Relaxed crystal structures

AgAlSi2P4 (I-42m), relaxed in HSE06+D3:
{"group": "I-42m", "cell": {"a": 5.224, "c": 11.057}, "sites": [["Ag", "2a", 0, 0, 0], ["Si", "4d", 0, 0.5, 0.25], ["Al", "2b", 0, 0, 0.5], ["P", "8i", 0.2428, 0.2428, 0.3667]]}

AgSi2BP4 (I-42m), relaxed in HSE06+D3:
{"group": "I-42m", "cell": {"a": 5.15, "c": 9.857}, "sites": [["Ag", "2a", 0, 0, 0], ["Si", "4d", 0, 0.5, 0.25], ["B", "2b", 0, 0, 0.5], ["P", "8i", 0.2148, 0.2148, 0.3815]]}

AgGaSi2P4 (I-42m), relaxed in HSE06+D3:
{"group": "I-42m", "cell": {"a": 5.249, "c": 10.951}, "sites": [["Ag", "2a", 0, 0, 0], ["Si", "4d", 0, 0.5, 0.25], ["Ga", "2b", 0, 0, 0.5], ["P", "8i", 0.2434, 0.2434, 0.3673]]}

AgAlGe2P4 (I-42m), relaxed in HSE06+D3:
{"group": "I-42m", "cell": {"a": 5.36, "c": 11.09}, "sites": [["Ag", "2a", 0, 0, 0], ["Ge", "4d", 0, 0.5, 0.25], ["Al", "2b", 0, 0, 0.5], ["P", "8i", 0.2437, 0.2437, 0.3723]]}

AgAlGe2P4 (I-4), relaxed in HSE06+D3:
{"group": "I-4", "cell": {"a": 5.466, "c": 10.667}, "sites": [["Ag", "2a", 0, 0, 0], ["Ge", "2b", 0, 0, 0.5], ["Ge", "2c", 0, 0.5, 0.25], ["Al", "2d", 0, 0.5, 0.75], ["P", "8g", 0.2375, 0.2436, 0.3735]]}

AgGa2P5 (I-42m), relaxed in HSE06+D3:
{"group": "I-42m", "cell": {"a": 5.469, "c": 10.22}, "sites": [["Ag", "2a", 0, 0, 0], ["Ga", "4d", 0, 0.5, 0.25], ["P", "2b", 0, 0, 0.5], ["P", "8i", 0.2293, 0.2293, 0.3782]]}

TlAg2NbSe4 (I-42m), relaxed in HSE06+D3:
{"group": "I-42m", "cell": {"a": 7.091, "c": 8.724}, "sites": [["Tl", "2a", 0, 0, 0], ["Ag", "4d", 0, 0.5, 0.25], ["Nb", "2b", 0, 0, 0.5], ["Se", "8i", 0.1945, 0.1945, 0.3411]]}

AgGa2AsP4 (I-42m), relaxed in HSE06+D3:
{"group": "I-42m", "cell": {"a": 5.51, "c": 10.521}, "sites": [["Ag", "2a", 0, 0, 0], ["Ga", "4d", 0, 0.5, 0.25], ["As", "2b", 0, 0, 0.5], ["P", "8i", 0.2391, 0.2391, 0.3739]]}

AgAl2P5 (I-42m), relaxed in HSE06+D3:
{"group": "I-42m", "cell": {"a": 5.486, "c": 10.168}, "sites": [["Ag", "2a", 0, 0, 0], ["Al", "4d", 0, 0.5, 0.25], ["P", "2b", 0, 0, 0.5], ["P", "8i", 0.2272, 0.2272, 0.3772]]}

AgSi2BP4 (I-42m), relaxed in r2SCAN:
{"group": "I-42m", "cell": {"a": 5.214, "c": 9.997}, "sites": [["Ag", "2a", 0, 0, 0], ["Si", "4d", 0, 0.5, 0.25], ["B", "2b", 0, 0, 0.5], ["P", "8i", 0.2158, 0.2158, 0.3817]]}

AgCu2PSe4 (I-42m), relaxed in HSE06+D3:
{"group": "I-42m", "cell": {"a": 5.743, "c": 10.159}, "sites": [["Ag", "2a", 0, 0, 0], ["Cu", "4d", 0, 0.5, 0.25], ["P", "2b", 0, 0, 0.5], ["Se", "8i", 0.22, 0.22, 0.3706]]}

AgCu2AsSe4 (I-42m), relaxed in HSE06+D3:
{"group": "I-42m", "cell": {"a": 5.763, "c": 10.521}, "sites": [["Ag", "2a", 0, 0, 0], ["Cu", "4d", 0, 0.5, 0.25], ["As", "2b", 0, 0, 0.5], ["Se", "8i", 0.23, 0.23, 0.3661]]}
